Relaxed structures from a DFT study of a Si vacancy near the interface of HfO2/SiO2 on Si0.75Ge0.25(001) strained to Si

They can include metastable forms and reference structures, such as a clean host or a free molecule. Learned potentials proposed many of the starting structures, and made any amorphous part.

A periodic cell (Ge44H8Hf66O260Si199, charge +1, net moment 1 μB), relaxed in HSE06:
577
Lattice="10.8885 10.8885 0 -10.8885 10.8885 0 1.0626 -0.3853 38.1647" pbc="T T T"
O -8.034 13.611 0.111
O 2.856 13.608 0.113
O -2.554 8.087 0.174
Si -1.403 9.232 0.227
Si -6.837 14.713 0.241
Si 4.053 14.71 0.245
O -2.559 18.985 0.163
Si -1.403 20.125 0.22
Si 1.602 1.712 0.339
Si 2.008 7.032 0.302
Si -6.807 9.357 0.309
Si 4.082 9.358 0.306
Si 1.603 12.598 0.343
Si 2.008 17.919 0.299
Si -3.674 6.944 0.426
Si -3.674 17.839 0.417
Si -1.748 3.528 0.518
Si -3.388 12.654 0.508
Si 7.5 12.652 0.509
Si -1.746 14.418 0.514
Si 0.259 8.104 1.524
Si 0.256 18.992 1.518
Si 3.067 5.468 1.65
Ge -8.059 10.91 1.567
Ge 2.834 10.909 1.568
Si -5.207 13.628 1.633
Si 5.681 13.622 1.637
Si 3.064 16.355 1.649
Ge -5.292 8.144 1.659
Ge 5.598 8.146 1.654
Si -2.377 10.9 1.653
Si 8.512 10.898 1.653
Ge 0.07 2.715 1.783
Ge -2.581 5.343 1.768
Ge 0.07 13.606 1.781
Ge -2.58 16.24 1.752
Ge 1.559 4.175 3.011
Si -1.062 6.745 2.975
Si -9.367 9.484 2.991
Si 1.529 9.485 2.994
Ge -3.865 9.576 2.994
Ge 7.025 9.573 2.995
Si -6.585 12.223 2.953
Si 4.306 12.218 2.96
Ge 1.558 15.062 3.014
Si -1.066 17.635 2.97
Si -6.554 6.759 3.123
Si 4.341 6.762 3.121
Si -1.118 1.248 3.188
Si -3.973 4.043 3.166
Si -1.117 12.14 3.187
Si -3.969 14.945 3.153
Ge -2.473 8.115 4.36
Si -7.978 8.156 4.387
Si 2.923 8.158 4.389
Si -5.273 10.893 4.394
Si 5.62 10.885 4.402
Ge -7.95 13.584 4.368
Si -2.536 13.564 4.438
Ge 2.94 13.583 4.37
Ge -2.475 18.999 4.363
Si -2.539 2.657 4.453
Si -5.242 5.428 4.534
Si 0.208 5.464 4.458
Si -10.632 10.798 4.491
Si 0.265 10.805 4.487
Si -5.235 16.322 4.532
Si 0.2 16.354 4.454
Si -1.155 4.053 5.79
Si 4.266 4.062 5.797
Si -3.843 6.787 5.829
Si 1.583 6.809 5.773
Si -6.603 9.507 5.777
Si -1.136 9.476 5.784
Si 4.297 9.499 5.792
Si -9.299 12.216 5.81
Si -3.904 12.217 5.764
Si 1.598 12.214 5.817
Si 6.988 12.188 5.79
Si -1.151 14.941 5.796
Si 4.259 14.948 5.805
Si -3.837 17.672 5.841
Si 1.565 17.697 5.773
Si -1.142 20.355 5.795
Ge -2.521 10.85 7.144
Si 0.203 2.685 7.166
Si -2.475 5.433 7.181
Ge 2.922 5.432 7.187
Ge 0.194 8.107 7.183
Si 5.67 8.142 7.194
Si -5.229 8.151 7.167
Ge 8.358 10.802 7.191
Si -7.927 10.888 7.172
Si 2.976 10.887 7.181
Ge -5.268 13.566 7.158
Si 0.22 13.58 7.173
Ge 5.625 13.561 7.159
Si -2.476 16.312 7.195
Ge 2.902 16.324 7.184
Ge 0.179 18.986 7.2
Si -1.148 1.319 8.538
Ge -3.882 4.081 8.549
Si 1.53 4.063 8.549
Si -6.567 6.782 8.55
Si -1.136 12.214 8.532
Si -1.164 6.767 8.607
Si 4.35 6.761 8.576
Si 7.022 9.421 8.642
Ge -9.32 9.53 8.555
Si -3.878 9.492 8.555
Ge 1.58 9.525 8.557
Si -6.599 12.217 8.586
Si 4.312 12.207 8.598
Si 1.541 14.945 8.577
Ge -3.879 14.954 8.565
Si -1.162 17.626 8.634
Si 2.918 2.735 9.892
Si -5.244 5.439 9.945
Si 11.027 10.838 9.928
Si -5.2 10.869 9.92
Si 0.163 10.854 9.924
Si 2.971 13.638 9.907
Si 0.199 5.406 9.955
Si 5.655 5.401 9.996
Ge -7.92 8.142 9.964
Ge 2.978 8.122 9.963
Si -2.526 8.158 9.95
Si 5.708 10.861 9.955
Ge -2.502 13.542 9.969
Ge 8.364 13.543 9.958
Si 0.204 16.285 9.991
Si 8.354 8.024 10.068
Si 1.544 1.346 11.147
Si 1.598 12.223 11.133
Si 4.291 4.044 11.341
Si -1.191 4.077 11.293
Si -3.902 6.805 11.285
Si 1.55 6.777 11.327
Si -6.509 9.533 11.293
Si 4.399 9.491 11.296
Si -1.178 14.943 11.342
Si 1.569 17.661 11.338
Si -1.195 9.527 11.361
Si 9.691 9.483 11.37
Si -3.889 12.187 11.379
Si 7.01 12.189 11.414
Si 4.33 14.968 11.351
Si -3.845 17.458 11.49
Ge 2.992 10.936 12.523
Ge -7.919 10.967 12.522
Ge 0.236 13.5 12.543
Ge 0.157 2.614 12.55
Ge -2.565 5.444 12.691
Si 2.926 5.439 12.68
Si 0.19 8.145 12.686
Si -5.256 13.549 12.701
Si 3.018 16.407 12.69
Si 0.208 19.029 12.694
Ge 5.742 8.127 12.753
Ge -5.194 8.171 12.751
Si 8.353 10.827 12.815
Si -2.561 10.852 12.81
Si 5.672 13.591 12.769
Ge -2.544 15.979 13.044
Ge 1.532 4.025 13.911
Si -9.246 9.566 13.886
Si 1.588 9.604 13.867
Ge 1.619 14.95 13.868
Si -1.139 12.239 14.047
Si -1.165 6.819 14.077
Si 4.102 6.978 14.075
Si -6.582 12.21 14.101
Si 4.298 12.194 14.082
Si 9.766 12.179 14.089
Si -1.126 17.674 14.088
Si -6.646 6.905 14.188
Si 6.975 14.973 14.165
Ge -3.855 9.503 14.353
Ge 7.042 9.485 14.36
Si -2.088 14.107 15.127
Si 0 5.187 15.24
Si 2.654 13.374 15.24
Si 0.173 16.159 15.249
Si 0.558 0.161 15.306
Si 2.649 2.485 15.257
Si -2.2 2.945 15.33
Si 0.512 11.092 15.32
Si -7.635 8.754 15.363
Si 3.206 8.83 15.37
Si -5.83 10.397 15.408
Si 5.072 10.405 15.412
Si -5.055 5.744 15.454
Si -2.647 7.811 15.626
Si 8.279 7.799 15.621
Si 5.546 6.203 15.685
O 1.563 12.262 15.733
O 1.586 1.35 15.753
O -1.096 4.077 15.798
O -0.93 15.036 15.803
O -3.825 6.723 15.895
O 7.04 6.689 15.868
H 0.775 5.797 16.34
O -2.994 13.552 16.374
H 0.952 16.745 16.358
O 3.053 3.312 16.599
O 3.066 14.167 16.588
O 0.283 10.261 16.714
O 8.134 13.07 16.662
O 0.3 21.118 16.703
O 2.455 8.669 16.837
H -5.578 10.817 16.816
H 5.308 10.803 16.828
O 2.474 19.526 16.834
O 5.099 16.287 16.864
O 4.997 5.549 17.009
O -1.995 8.078 17.108
O -2.036 18.934 17.134
Si 1.248 9.378 17.698
Si 1.273 20.243 17.683
Si -3.129 13.708 18.007
O 6.422 14.416 18.044
Si 2.525 3.375 18.13
O -0.877 5.912 18.147
Si 2.568 14.265 18.124
O -4.552 14.484 18.124
O -0.851 16.805 18.122
O 1.003 3.957 18.21
Si 7.813 13.597 18.159
O 1.038 14.85 18.204
Si 5.283 15.536 18.275
Si 5.203 4.695 18.392
Si -1.12 7.498 18.354
O 0.313 8.249 18.368
Si -1.111 18.382 18.367
O 0.313 19.138 18.366
O -1.724 14.378 18.497
O -1.721 3.482 18.637
O -8.25 12.788 18.736
Si -0.428 15.362 18.748
O 3.714 4.253 18.836
Si -0.438 4.487 18.803
O -8.938 10.259 18.836
O 1.937 10.275 18.846
O 2.659 12.794 18.754
O 3.79 15.123 18.786
O -3.413 12.378 18.88
O 7.419 12.383 19.12
O -4.957 5.571 19.435
O 5.86 5.633 19.516
Si -8.856 11.64 19.683
Si 2.042 11.654 19.698
O -1.9 7.747 19.772
O -1.887 18.621 19.791
O 0.528 1.256 20.04
O -4.247 10.123 20.043
O 6.634 10.074 20.139
O 0.542 12.167 20.052
Si -3.404 11.511 20.268
O -0.253 15.568 20.324
O -0.203 4.726 20.366
Si 7.5 11.435 20.414
O -1.816 11.23 20.529
O 9.094 11.151 20.598
Si -4.522 5.206 20.955
O -7.989 11.479 21.023
O 2.905 11.469 21.038
Si -4.535 16.103 21.014
Si -0.532 1.035 21.214
O -3.083 4.551 21.237
Si -0.549 11.948 21.197
O -3.095 15.439 21.23
Si -1.707 8.001 21.367
Hf -4.892 8.835 21.384
Si -1.708 18.887 21.388
Hf 5.975 8.819 21.491
O -4.524 6.685 21.64
O -3.902 12.184 21.65
O -5.639 15.065 21.615
O 5.265 15.068 21.588
O 6.364 6.684 21.703
O -0.536 8.957 21.725
O -0.532 19.837 21.748
O 3.227 5.782 21.834
O 7.045 12.098 21.802
O 3.244 16.669 21.811
O -0.882 2.422 22.049
Hf -1.2 4.473 21.991
O -6.72 8.25 22.031
O 4.126 8.246 22.022
O -0.879 13.33 22.044
Hf -1.202 15.369 21.982
O -1.592 6.595 22.22
O -3.055 8.593 22.158
O 7.846 8.583 22.207
O -1.593 17.476 22.232
O 2.815 3.174 22.332
O 1.533 7.721 22.311
O 2.847 14.052 22.327
Si 3.875 15.279 22.349
O 1.566 18.622 22.279
Si 3.853 4.39 22.366
O 0.122 0.286 22.493
Si 2.995 7.213 22.532
O 0.062 11.173 22.483
Si 3.023 18.1 22.512
O -5.456 10.275 22.674
O 5.37 10.289 22.751
Hf -7.788 11.948 22.936
Hf 3.132 11.936 22.947
O 0.366 4.825 23.304
Hf 0.668 9.255 23.277
O 0.373 15.71 23.289
Hf 0.694 20.133 23.272
O -8.302 9.975 23.421
O 2.561 9.976 23.444
Hf -3.336 6.658 23.472
Hf -3.32 17.554 23.512
Hf -4.325 11.789 23.584
Hf 6.561 11.753 23.7
O -6.022 12.844 23.691
O 4.88 12.851 23.747
O 1.555 12.715 23.848
O 1.551 1.839 23.874
O 3.815 4.62 24.017
O -4.435 5.032 23.974
O 3.821 15.516 23.999
O -4.436 15.922 23.979
Hf -0.477 1.553 24.114
O -2.054 4.882 24.093
Hf -0.478 12.445 24.102
O -2.511 12.892 24.102
O -2.051 15.773 24.103
O 3.332 7.238 24.203
O -5.015 7.627 24.214
O 5.861 7.639 24.211
Hf -6.436 9.215 24.246
O 8.384 12.893 24.16
O 3.346 18.119 24.182
Hf 1.814 3.848 24.341
Hf 4.415 9.219 24.305
Hf 1.827 14.729 24.317
O 0.551 7.85 24.812
O 0.569 18.725 24.796
Hf -0.487 6.055 24.88
O -2.181 7.455 24.93
O -0.259 10.627 24.887
O 10.626 10.622 24.89
Hf -0.473 16.931 24.888
O -4.677 10.205 24.988
O -2.159 18.352 24.953
O 6.206 10.171 25.059
Hf 5.027 16.825 25.143
Hf 5.024 5.938 25.152
O -7.2 11.25 25.196
O 3.698 11.228 25.221
Hf -3.414 14.511 25.165
Hf 7.48 14.517 25.174
O 0.094 3.078 25.419
O 0.1 13.971 25.403
O 1.352 5.503 25.611
O -4.333 12.594 25.63
O 1.371 16.386 25.597
O 6.562 12.581 25.695
Hf -6.365 13.088 25.843
Hf 4.526 13.093 25.876
O 2.697 3.017 26.043
O 2.695 13.901 26.03
O -7.189 8.798 26.145
O -5.322 14.914 26.083
O 5.566 14.912 26.08
Hf 2.134 7.331 26.169
O 3.693 8.788 26.197
Hf 2.151 18.221 26.151
O -4.201 6.275 26.485
O 6.69 6.276 26.479
O 3.734 6.042 26.663
O -2.292 9.773 26.656
O 8.598 9.778 26.685
O 3.742 16.934 26.659
O -1.123 6.01 26.756
O -1.103 16.892 26.765
Hf -2.603 7.591 26.933
Hf -0.375 10.435 26.941
Hf 10.519 10.436 26.944
Hf 6.814 10.648 26.923
Hf -4.074 10.66 26.861
O 1.447 0.781 27.007
Hf 8.293 7.591 26.952
O 1.266 9.131 27.031
Hf -7.878 10.48 27.049
O 1.444 11.672 27.011
O 1.271 20.014 27.017
O -2.919 3.764 27.068
Hf 3.004 10.483 27.081
O -2.918 14.646 27.057
O -0.97 1.463 27.201
O -0.973 12.353 27.18
Hf 0.924 2.717 27.318
Hf 0.922 13.61 27.307
O -6.202 11.791 27.476
O 4.678 11.792 27.506
O 6.501 8.822 27.722
O -4.405 8.85 27.695
Hf -4.389 4.931 28.058
Hf -4.39 15.808 28.051
O 1.925 6.909 28.223
O -0.93 7.942 28.174
O 1.931 17.796 28.211
O -0.925 18.826 28.183
O -3.645 12.035 28.301
O 7.25 12.035 28.343
O -0.516 3.923 28.355
O -0.517 14.802 28.353
O 2.23 3.792 28.472
Hf -2.03 13.385 28.527
Hf 8.861 13.395 28.537
O 2.233 14.677 28.465
Hf 3.365 5.476 28.647
O -5.99 14.571 28.621
O 4.9 14.571 28.618
Hf 3.364 16.367 28.642
O -2.877 6.185 28.704
O -2.872 17.062 28.701
Hf -0.946 5.866 28.9
Hf -0.939 16.746 28.904
O -5.686 6.409 28.994
O 5.207 6.399 28.996
O -8.116 9.719 29.011
O 2.753 9.726 29.037
O -0.28 10.336 29.02
O 10.62 10.33 29.022
Hf 0.814 8.516 29.134
Hf 0.827 19.4 29.127
Hf -5.303 12.765 29.348
Hf 5.588 12.779 29.362
O 0.912 1.874 29.511
Hf -5.13 8.353 29.533
O 0.911 12.762 29.513
Hf 5.762 8.333 29.552
O -3.6 14.351 29.558
O 7.288 14.36 29.57
O -5.494 10.498 29.802
O 5.396 10.481 29.799
O -7.171 12.398 30.038
O 3.724 12.399 30.055
O 0.161 6.938 30.266
O 0.174 17.824 30.264
Hf 2.351 2.974 30.353
O -1.639 12.751 30.413
O 9.259 12.757 30.421
Hf 2.349 13.861 30.351
O 2.885 5.109 30.529
O -3.524 8.225 30.524
O 7.373 8.209 30.533
O 2.885 15.994 30.524
Hf -7.294 10.369 30.671
Hf 3.606 10.367 30.682
Hf -0.006 11.375 30.736
Hf 10.887 11.375 30.734
O -1.352 4.64 30.918
O -1.35 15.527 30.917
O -6.48 8.489 31.044
O 0.881 9.356 31.041
O 0.909 20.244 31.033
O 4.408 8.481 31.056
O -5.039 13.374 31.395
O 5.852 13.376 31.405
Hf -2.968 14.121 31.55
Hf 7.925 14.123 31.559
O 1.942 0.844 31.752
O 1.062 3.682 31.82
O 1.938 11.728 31.756
O 1.064 14.571 31.818
Si -0.308 4.486 32.129
Si -3.184 8.409 32.09
Si 7.714 8.402 32.098
Si -0.306 15.375 32.13
O 3.512 3.387 32.21
O 3.512 14.276 32.211
O -3.82 15.801 32.243
O -3.815 4.914 32.253
O -1.726 7.845 32.349
Hf 0.261 7.859 32.301
Hf 0.274 18.75 32.296
O 2.393 7.209 32.42
O -1.014 10.986 32.431
O 9.88 10.976 32.427
O 2.399 18.098 32.412
O -1.714 18.733 32.351
O 7.466 9.946 32.477
O -3.428 9.952 32.475
Hf 2.514 5.182 32.612
Hf 2.517 16.072 32.609
Si -6.062 13.481 32.665
Si 4.824 13.481 32.671
O 0.348 5.806 32.771
O -3.075 12.594 32.793
O 7.818 12.588 32.794
O 0.352 16.696 32.769
O -4.384 7.586 32.909
O 6.513 7.583 32.916
O -7.681 9.835 32.852
O 3.207 9.834 32.857
O -6.644 12.004 33.03
O 4.241 12.002 33.031
O 4.733 5.95 33.102
Hf 4.05 7.947 33.124
Hf -6.832 7.95 33.114
Si -2.481 11.133 33.081
Si 8.414 11.127 33.081
Si -8.15 11.357 33.142
Si 2.734 11.355 33.145
O 4.732 16.837 33.097
O -1.108 3.571 33.24
O -1.104 14.461 33.242
Si -4.51 5.938 33.252
Si 6.381 5.935 33.25
O -5.466 14.184 34.011
O 5.421 14.183 34.016
O 0.286 8.695 34.103
O 0.297 19.585 34.098
O 1.916 0.775 34.459
O 1.915 11.66 34.464
O 2.443 5.185 34.573
O 2.445 16.075 34.569
O -3.708 5.841 34.67
O -2.622 10.941 34.703
O 8.273 10.937 34.704
O -3.699 16.718 34.664
Si -0.902 3.412 34.898
Si -0.899 14.3 34.899
O 3.417 7.595 34.981
O 3.423 18.485 34.972
O 0.623 2.866 35.251
O 0.625 13.753 35.253
O -1.265 4.884 35.441
O -1.629 7.438 35.424
O -2.084 13.364 35.434
O 8.803 13.363 35.434
O -1.258 15.772 35.446
O -1.622 18.326 35.416
O 3.487 2.508 35.501
Si -0.134 8.108 35.535
O 3.488 13.393 35.505
Si 5.112 13.649 35.54
Si -5.777 13.654 35.536
Si -0.128 18.999 35.529
Si 1.956 1.933 35.599
Si -2.407 6.036 35.632
Si 2.444 6.429 35.598
Si 1.957 12.819 35.603
Si -2.401 16.924 35.627
Si 2.45 17.321 35.593
Si -3.078 12.107 35.719
Si 7.812 12.103 35.718
O -4.688 12.434 35.662
O 6.202 12.429 35.66
O 0.938 6.955 35.884
O 0.946 17.847 35.883
O -0.076 9.166 36.799
O -5.447 14.632 36.803
O 5.445 14.625 36.808
O -0.073 20.058 36.793
O 1.872 1.225 37.054
O 2.846 5.85 37.068
O -3.019 5.955 37.134
O 1.873 12.11 37.057
O 2.853 16.74 37.062
O -3.021 16.85 37.126
O -2.775 11.639 37.226
O 8.115 11.636 37.226
H -5.089 9.55 37.273
H 5.798 9.55 37.268
H -0.196 3.592 37.367
H -0.19 14.476 37.362
O -6.856 7.878 37.999
O 4.032 7.878 37.998
